Relaxed surfaces of PbSi17O36 (I-4)

Miller indices refer to the conventional cell with roughly a = 14.9 Å, c = 7.4 Å. A slab's termination, or an adsorbate's site, needn't be the most stable one. Unless it was free, the lattice is the bulk crystal's, which may come from another functional.

A (310) slab (108 O, 3 Pb and 51 Si atoms), relaxed in r2SCAN with the first 68 atoms held:
162
Lattice="7.3893 0 0 3.6947 23.5455 0 0 0 28.502" pbc="T T F"
O 1.183 1.293 11.487
O 4.678 8.573 11.465
O 8.289 16.514 11.464
Si 9.103 21.15 11.587
Si 1.9 5.413 11.717
O 2.769 6.772 11.723
O 10.1 19.89 11.674
O 2.85 4.11 11.781
Si 5.489 13.326 11.814
O 6.478 14.601 11.804
O 8.234 10.156 11.919
O 6.306 11.933 11.874
O 4.69 2.275 12.002
O 4.606 18.122 12.045
Pb 0 0 12.518
Si 3.696 7.833 12.503
Si 7.391 15.712 12.534
O 0.911 5.423 12.992
O 8.384 21.271 13.035
O 4.539 13.39 13.117
O 2.784 8.945 13.233
Si 1.794 10.22 13.222
O 2.611 11.613 13.163
O 6.463 16.773 13.313
Si 5.595 18.132 13.32
O 6.545 19.436 13.256
Si 5.409 2.395 13.449
O 6.406 3.656 13.363
O 4.877 22.253 13.55
O 4.594 7.032 13.572
O 8.373 14.972 13.572
O 6.207 1.032 13.811
Si 7.388 4.693 14.103
Si 3.555 12.547 14.08
Si 7.529 20.398 14.098
O 8.315 10.213 14.581
O 4.339 2.57 14.65
O 3.05 16.259 14.658
O 4.778 18.192 14.713
O 2.7 0.517 14.793
O 6.49 8.364 14.841
Si 9.37 15.058 14.832
O 6.49 5.763 14.905
Si 5.542 7.064 14.873
Si 5.675 22.615 14.914
O 2.7 13.611 14.952
O 8.473 19.481 15.033
O 4.339 11.558 15.095
O 6.745 21.413 15.088
O 0.926 3.914 15.164
Si 7.388 9.434 15.642
Si 3.835 17.275 15.647
Si 3.555 1.58 15.666
O 6.207 13.096 15.935
O 4.594 7.095 16.173
O 8.572 15.42 16.196
O 4.678 22.701 16.174
Si 5.409 11.732 16.297
O 6.406 10.472 16.383
Si 9.29 19.541 16.426
O 10.158 20.899 16.432
Si 1.794 3.908 16.523
O 2.784 5.183 16.513
O 10.239 18.237 16.49
O 4.539 0.738 16.628
O 2.611 2.514 16.583
O 4.69 16.402 16.711
O 8.3 8.704 16.754
O 4.653 3.923 7.196
O 4.426 19.864 7.213
O 8.351 12.019 7.276
Pb 2.679 8.42 7.572
O 8.443 7.039 8.334
Si 5.373 19.723 8.415
O 6.618 20.879 8.396
Si 5.468 3.844 8.527
O 2.545 10.536 8.495
O 5.976 18.063 8.515
O 6.702 4.889 8.604
Si 9.206 11.966 8.616
O 2.96 13.236 8.573
O 5.853 2.111 8.698
O 8.757 22.996 8.736
O 4.518 8.418 8.816
O 5.146 15.405 8.786
Si 6.26 16.553 8.777
Si 6.182 0.606 8.91
O 7.83 16.316 9.012
O 0.38 0.45 9.163
Si 7.509 6.177 9.288
Si 7.415 21.988 9.269
Si 3.84 14.309 9.376
O 2.858 2.103 9.911
O 2.77 15.365 9.945
O 4.692 19.705 9.933
O 6.362 23.071 9.861
Si 1.794 0.879 10.043
O 4.693 3.971 9.958
O 8.241 11.986 9.982
O 6.461 7.184 10.061
Si 5.513 8.525 10.058
O 6.427 9.913 10.07
Si 9.114 16.559 10.096
O 10.058 17.882 10.071
O 1.001 5.362 10.401
O 8.028 21.04 10.415
O 4.616 13.475 10.48
Si 3.752 3.106 10.913
Si 7.292 10.996 10.903
Si 3.701 18.878 10.899
O 9.889 22.537 11.215
Si 3.658 6.341 17.25
Si 3.609 22.052 17.211
Pb 7.31 14.24 17.286
O 4.616 11.828 17.702
O 8.364 19.256 17.685
O 0.855 3.93 17.811
O 10.151 23.247 17.818
O 2.792 7.478 17.946
Si 5.41 0.879 17.976
O 6.113 2.334 18.033
Si 1.809 8.714 18.083
O 2.571 10.145 18.113
Si 5.34 16.752 18.175
O 5.893 18.29 18.164
O 2.608 14.781 18.327
O 2.257 0.005 18.479
O 4.428 5.676 18.522
O 6.342 7.416 18.508
O 6.526 15.713 18.46
O 6.689 20.854 18.477
Si 7.067 19.305 18.614
O 4.283 21.456 18.576
Si 7.137 3.317 18.794
Si 3.637 11.137 18.787
O 8.003 13.168 18.92
Si 5.731 21.998 19.038
Si 5.797 6.048 19.297
O 4.613 0.645 19.371
O 6.451 4.592 19.44
Si 9.471 13.644 19.438
O 4.246 16.595 19.371
O 8.439 8.47 19.498
Si 2.812 15.887 19.549
O 2.947 12.317 19.623
O 9.113 17.085 19.654
O 4.513 10.268 19.826
Si 3.103 0.365 19.86
Si 6.941 8.045 19.939
O 0.488 2.467 19.967
O 7.49 18.988 20.15
O 6.336 22.458 20.517
O 6.263 6.756 20.733
O 2.388 14.727 20.657
O 2.71 1.587 20.829
Si 8.72 18.169 20.778
Si 1.752 2.87 20.879
O 6.552 9.313 20.864
Si 5.63 10.606 20.932
O 2.035 4.187 21.555
O 5.791 11.854 21.76
O 9.415 18.396 22.095

A (310) slab (108 O, 3 Pb and 51 Si atoms), relaxed in r2SCAN with the first 68 atoms held:
162
Lattice="7.3893 0 0 3.6947 23.5455 0 0 0 28.502" pbc="T T F"
O 1.183 1.293 11.487
O 4.678 8.573 11.465
O 8.289 16.514 11.464
Si 9.103 21.15 11.587
Si 1.9 5.413 11.717
O 2.769 6.772 11.723
O 10.1 19.89 11.674
O 2.85 4.11 11.781
Si 5.489 13.326 11.814
O 6.478 14.601 11.804
O 8.234 10.156 11.919
O 6.306 11.933 11.874
O 4.69 2.275 12.002
O 4.606 18.122 12.045
Pb 0 0 12.518
Si 3.696 7.833 12.503
Si 7.391 15.712 12.534
O 0.911 5.423 12.992
O 8.384 21.271 13.035
O 4.539 13.39 13.117
O 2.784 8.945 13.233
Si 1.794 10.22 13.222
O 2.611 11.613 13.163
O 6.463 16.773 13.313
Si 5.595 18.132 13.32
O 6.545 19.436 13.256
Si 5.409 2.395 13.449
O 6.406 3.656 13.363
O 4.877 22.253 13.55
O 4.594 7.032 13.572
O 8.373 14.972 13.572
O 6.207 1.032 13.811
Si 7.388 4.693 14.103
Si 3.555 12.547 14.08
Si 7.529 20.398 14.098
O 8.315 10.213 14.581
O 4.339 2.57 14.65
O 3.05 16.259 14.658
O 4.778 18.192 14.713
O 2.7 0.517 14.793
O 6.49 8.364 14.841
Si 9.37 15.058 14.832
O 6.49 5.763 14.905
Si 5.542 7.064 14.873
Si 5.675 22.615 14.914
O 2.7 13.611 14.952
O 8.473 19.481 15.033
O 4.339 11.558 15.095
O 6.745 21.413 15.088
O 0.926 3.914 15.164
Si 7.388 9.434 15.642
Si 3.835 17.275 15.647
Si 3.555 1.58 15.666
O 6.207 13.096 15.935
O 4.594 7.095 16.173
O 8.572 15.42 16.196
O 4.678 22.701 16.174
Si 5.409 11.732 16.297
O 6.406 10.472 16.383
Si 9.29 19.541 16.426
O 10.158 20.899 16.432
Si 1.794 3.908 16.523
O 2.784 5.183 16.513
O 10.239 18.237 16.49
O 4.539 0.738 16.628
O 2.611 2.514 16.583
O 4.69 16.402 16.711
O 8.3 8.704 16.754
O 4.66 3.894 7.196
O 4.43 19.863 7.215
O 8.227 12.276 7.328
Pb 2.689 8.477 7.593
O 8.432 7.045 8.334
Si 5.379 19.717 8.419
O 6.619 20.877 8.396
Si 5.472 3.836 8.532
O 2.486 10.579 8.458
O 5.985 18.065 8.509
O 6.699 4.889 8.609
Si 9.163 12.01 8.59
O 2.972 13.242 8.561
O 5.862 2.107 8.714
O 8.759 22.993 8.735
O 4.528 8.413 8.812
O 5.149 15.412 8.786
Si 6.267 16.552 8.773
Si 6.186 0.599 8.917
O 7.836 16.32 9.01
O 0.384 0.441 9.163
Si 7.506 6.177 9.292
Si 7.417 21.986 9.269
Si 3.845 14.31 9.372
O 2.859 2.101 9.912
O 2.775 15.364 9.949
O 4.691 19.702 9.931
O 6.365 23.068 9.864
Si 1.796 0.876 10.045
O 4.687 3.972 9.956
O 8.234 11.994 9.987
O 6.467 7.186 10.072
Si 5.515 8.527 10.057
O 6.429 9.912 10.07
Si 9.116 16.556 10.097
O 10.058 17.882 10.072
O 1.006 5.36 10.398
O 8.029 21.037 10.415
O 4.617 13.478 10.48
Si 3.751 3.105 10.914
Si 7.293 10.998 10.903
Si 3.7 18.876 10.9
O 9.887 22.539 11.214
Si 3.658 6.341 17.25
Si 3.609 22.051 17.211
Pb 7.31 14.239 17.285
O 4.616 11.829 17.702
O 8.363 19.257 17.684
O 0.856 3.93 17.812
O 10.151 23.247 17.818
O 2.791 7.477 17.946
Si 5.41 0.879 17.976
O 6.113 2.334 18.031
Si 1.809 8.714 18.083
O 2.572 10.144 18.113
Si 5.34 16.752 18.175
O 5.893 18.29 18.165
O 2.608 14.779 18.327
O 2.257 0.005 18.478
O 4.428 5.675 18.523
O 6.341 7.417 18.508
O 6.528 15.714 18.459
O 6.69 20.854 18.479
Si 7.067 19.304 18.615
O 4.284 21.456 18.576
Si 7.137 3.316 18.794
Si 3.638 11.137 18.786
O 8.002 13.167 18.92
Si 5.732 21.999 19.039
Si 5.797 6.048 19.297
O 4.612 0.647 19.371
O 6.451 4.592 19.439
Si 9.471 13.643 19.438
O 4.247 16.593 19.371
O 8.439 8.47 19.498
Si 2.813 15.885 19.549
O 2.946 12.315 19.624
O 9.115 17.083 19.653
O 4.516 10.269 19.825
Si 3.102 0.367 19.859
Si 6.941 8.045 19.939
O 0.486 2.465 19.966
O 7.491 18.987 20.15
O 6.335 22.46 20.517
O 6.263 6.755 20.733
O 2.388 14.725 20.657
O 2.709 1.589 20.828
Si 8.719 18.165 20.779
Si 1.744 2.866 20.888
O 6.553 9.313 20.866
Si 5.636 10.61 20.926
O 2.017 4.176 21.58
O 5.805 11.863 21.744
O 9.411 18.389 22.098

A (101) slab (72 O, 2 Pb and 34 Si atoms), relaxed in r2SCAN with the first 38 atoms held:
108
Lattice="11.1593 0 0 1.2232 11.092 0 0 0 27.6482" pbc="T T F"
Si 1.182 4.397 11.49
O 8.228 6.778 11.606
Si 10.019 2.424 11.735
O 0.37 3.009 11.685
Si 3.675 9.843 11.847
Si 6.803 6.094 11.911
O 10.025 0.846 12.106
O 3.804 8.39 12.527
O 4.724 1.547 12.642
O 7.011 4.638 12.563
O 9.229 3.286 12.842
O 9.328 8.832 12.786
O 1.271 5.248 12.858
O 3.141 10.947 12.906
O 5.967 6.988 12.956
Pb 0 0 13.566
Si 7.841 3.679 13.556
Si 4.542 7.414 13.573
O 6.968 2.354 13.829
O 3.61 6.121 13.819
Si 5.536 1.64 14.033
O 11.666 9.242 14.008
Si 2.202 5.414 14.169
Si 10.098 8.877 14.199
O 5.803 0.13 14.544
O 2.493 3.942 14.759
O 8.169 4.43 14.944
O 10.104 7.426 14.914
O 4.802 8.189 14.961
O 4.679 2.492 15.103
O 9.351 10 15.097
O 11.093 1.149 15.242
O 1.392 6.321 15.23
Si 7.882 10.41 15.644
Si 3.292 2.975 15.769
Si 11.108 6.612 15.892
O 7.1 9.044 16.002
O 2.403 1.677 16.107
O 0.269 0.464 6.021
O 7.568 4.362 5.958
Si 7.702 3.828 7.363
Si 0.057 0.046 7.456
O 8.394 2.475 7.843
O 1.909 9.823 8.122
O 5.841 6.85 8.259
O 10.437 6.766 8.457
O 10.282 0.731 8.557
O 2.239 2.922 8.617
Si 5.614 8.365 8.649
O 7.011 4.506 8.657
O 6.701 9.51 8.766
O 7.791 0.193 8.938
O 4.103 8.684 8.863
Si 8.886 1.431 8.978
O 4.416 4.483 9.055
Si 5.734 5.381 9.106
Si 2.489 8.875 9.278
O 1.72 7.486 9.414
Si 3.338 3.348 9.669
Si 11.401 6.764 9.706
Si 7.939 10.329 9.681
O 4.18 2.004 10.15
O 9.163 2.313 10.319
O 11.666 5.29 10.338
O 8.616 9.047 10.32
O 5.91 5.986 10.584
O 6.04 0.244 10.721
O 2.562 9.661 10.676
O 10.719 7.61 10.949
O 2.7 4.01 11.03
Si 4.615 0.86 11.189
O 4.978 10.552 11.207
Si 9.244 8.026 11.403
O 10.352 5.239 16.273
Si 5.731 8.21 16.289
Si 8.95 4.413 16.372
Si 0.956 0.997 16.49
O 9.255 2.888 16.806
O 6.046 6.725 16.805
O 2.719 10.576 16.761
O 6.785 0.276 16.935
O 3.622 3.87 17.073
O 11.536 7.56 17.155
O 7.996 5.091 17.45
O 4.806 8.966 17.384
O 11.249 1.48 17.767
Si 3.531 9.781 17.899
Si 6.763 5.928 18.062
Si 9.786 2.167 18.181
Si 8.668 11.069 18.41
Si 4.329 3.895 18.512
O 5.657 4.771 18.539
O 8.628 1.062 18.613
Si 1.147 7.759 18.587
O 2.417 8.866 18.612
O 9.085 9.584 18.669
O 4.533 2.272 18.838
O 1.987 6.34 18.815
O 4.435 10.975 18.807
Si 4.554 0.715 18.941
O 7.253 6.929 19.181
O 5.983 0.184 19.321
O 10.044 3.203 19.358
O 3.319 4.334 19.692
O 11.268 7.991 19.747
Si 2.236 5.443 20.108
Pb 9.058 7.996 20.185
O 1.677 5.577 21.512
